Relaxed surfaces of CoPt3 (Pm-3m)

Miller indices refer to the conventional cell with roughly a = 3.8 Å. A slab's termination, or an adsorbate's site, needn't be the most stable one. Unless it was free, the lattice is the bulk crystal's, which may come from another functional.

A (100) slab (2 Co and 6 Pt atoms, net moment 0.4 μB), relaxed in RPBE with the first 4 atoms held:
8
Lattice="3.9176 0 0 0 3.9176 0 0 0 20.071" pbc="T T F"
Pt 1.959 0 5.932
Pt 0 1.959 5.932
Co 0 0 7.81
Pt 1.959 1.959 7.81
Pt 1.959 0 9.766
Pt 0 1.959 9.766
Co 0 0 11.653
Pt 1.959 1.959 11.696

A (100) slab (2 Co and 6 Pt atoms, net moment 0.4 μB), relaxed in RPBE with the first 4 atoms held:
8
Lattice="3.9176 0 0 0 3.9176 0 0 0 20.071" pbc="T T F"
Co 0 0 5.924
Pt 1.959 1.959 5.88
Pt 1.959 0 7.81
Pt 0 1.959 7.81
Co 0 0 9.812
Pt 1.959 1.959 9.75
Pt 1.959 0 11.647
Pt 0 1.959 11.647

A (100) slab with H added as an adsorbate (4 Co, 1 H and 12 Pt atoms, net moment 1.2 μB), relaxed in RPBE with the first 8 atoms held:
17
Lattice="3.9176 3.9176 0 -3.9176 3.9176 0 0 0 20.071" pbc="T T F"
Pt 0 1.959 5.932
Pt -1.959 3.918 5.932
Pt 1.959 3.918 5.932
Pt 0 5.876 5.932
Co 0 0 7.81
Pt -1.959 1.959 7.81
Pt 1.959 1.959 7.81
Co 0 3.918 7.81
Pt -0.007 1.953 9.746
Pt -1.964 3.911 9.746
Pt 1.956 3.907 9.788
Pt -0.011 5.874 9.788
Co -0.021 3.896 11.64
Co 0.004 0.004 11.66
Pt 1.917 1.917 11.741
Pt 1.954 5.872 11.692
H 1.026 1.026 12.824

A (100) slab with H added as an adsorbate (4 Co, 1 H and 12 Pt atoms, net moment 0.8 μB), relaxed in RPBE with the first 8 atoms held:
17
Lattice="3.9176 3.9176 0 -3.9176 3.9176 0 0 0 20.071" pbc="T T F"
Co 0 0 5.924
Pt -1.959 1.959 5.88
Pt 1.959 1.959 5.88
Co 0 3.918 5.924
Pt 0 1.959 7.81
Pt -1.959 3.918 7.81
Pt 1.959 3.918 7.81
Pt 0 5.876 7.81
Pt -1.957 1.957 9.747
Co -0.002 0.002 9.789
Pt 1.94 1.978 9.755
Co -0.006 3.923 9.796
Pt -1.962 3.925 11.631
Pt -0.007 5.88 11.631
Pt 0.01 1.969 11.693
Pt 1.949 3.907 11.693
H -1.084 1.084 12.753

A (100) slab with H added as an adsorbate (4 Co, 1 H and 12 Pt atoms, net moment 1 μB), relaxed in RPBE with the first 8 atoms held:
17
Lattice="3.9176 3.9176 0 -3.9176 3.9176 0 0 0 20.071" pbc="T T F"
Pt 0 1.959 5.932
Pt -1.959 3.918 5.932
Pt 1.959 3.918 5.932
Pt 0 5.876 5.932
Co 0 0 7.81
Pt -1.959 1.959 7.81
Pt 1.959 1.959 7.81
Co 0 3.918 7.81
Pt 0.007 1.959 9.774
Pt -1.959 3.925 9.774
Pt 1.959 3.91 9.774
Pt -0.007 5.876 9.774
Co 0 0 11.634
Co 0 3.918 11.634
Pt -1.959 1.959 11.696
Pt 1.959 1.959 11.802
H 1.959 1.959 13.378

A (111) slab (4 Co and 12 Pt atoms, net moment 11.8 μB), relaxed in RPBE:
16
Lattice="5.5327 0 0 2.7664 4.7915 0 0 0 20.9962" pbc="T T F"
Pt 4.166 2.405 7.116
Pt 6.899 2.405 7.116
Pt 5.533 4.772 7.116
Co 0 0 7.191
Co 5.533 3.194 9.298
Pt 1.388 0.801 9.39
Pt 4.145 0.801 9.39
Pt 2.766 3.189 9.39
Pt 5.533 1.602 11.607
Pt 4.154 3.99 11.607
Pt 6.911 3.99 11.607
Co 2.766 1.597 11.698
Co 0 0 13.805
Pt 2.766 0.019 13.88
Pt 1.4 2.386 13.88
Pt 4.133 2.386 13.88

A (111) slab with H added as an adsorbate (4 Co, 1 H and 12 Pt atoms, net moment 12.5 μB), relaxed in RPBE with the first 8 atoms held:
17
Lattice="5.5327 0 0 2.7664 4.7915 0 0 0 20.9962" pbc="T T F"
Co 0 0 5.941
Pt 4.166 2.405 5.866
Pt 6.899 2.405 5.866
Pt 5.533 4.772 5.866
Co 5.533 3.194 8.048
Pt 1.388 0.801 8.14
Pt 4.145 0.801 8.14
Pt 2.766 3.189 8.14
Co 2.766 1.603 10.441
Pt 5.533 1.604 10.369
Pt 4.155 3.989 10.355
Pt 6.911 3.989 10.355
Pt 2.766 0.025 12.611
Co 5.533 0.034 12.552
Pt 4.161 2.385 12.676
Pt 6.904 2.385 12.676
H 2.766 2.856 13.678

A (111) slab with H added as an adsorbate (4 Co, 1 H and 12 Pt atoms, net moment 12.2 μB), relaxed in RPBE with the first 8 atoms held:
17
Lattice="5.5327 0 0 2.7664 4.7915 0 0 0 20.9962" pbc="T T F"
Co 0 0 5.941
Pt 4.166 2.405 5.866
Pt 6.899 2.405 5.866
Pt 5.533 4.772 5.866
Co 5.533 3.194 8.048
Pt 1.388 0.801 8.14
Pt 4.145 0.801 8.14
Pt 2.766 3.189 8.14
Co 2.766 1.597 10.415
Pt 5.533 1.604 10.357
Pt 4.156 3.989 10.357
Pt 6.91 3.989 10.357
Co 0 0 12.533
Pt 2.766 0.05 12.658
Pt 1.426 2.371 12.658
Pt 4.107 2.371 12.658
H 5.533 3.194 13.496

A (111) slab with H added as an adsorbate (4 Co, 1 H and 12 Pt atoms, net moment 12.8 μB), relaxed in RPBE with the first 8 atoms held:
17
Lattice="5.5327 0 0 2.7664 4.7915 0 0 0 20.9962" pbc="T T F"
Co 0 0 5.941
Pt 4.166 2.405 5.866
Pt 6.899 2.405 5.866
Pt 5.533 4.772 5.866
Co 5.533 3.194 8.048
Pt 1.388 0.801 8.14
Pt 4.145 0.801 8.14
Pt 2.766 3.189 8.14
Co 2.766 1.597 10.448
Pt 5.533 1.605 10.36
Pt 4.156 3.989 10.36
Pt 6.909 3.989 10.36
Co 0 0 12.532
Pt 4.155 2.399 12.674
Pt 6.911 2.399 12.674
Pt 5.533 4.786 12.674
H 2.766 1.597 13.635
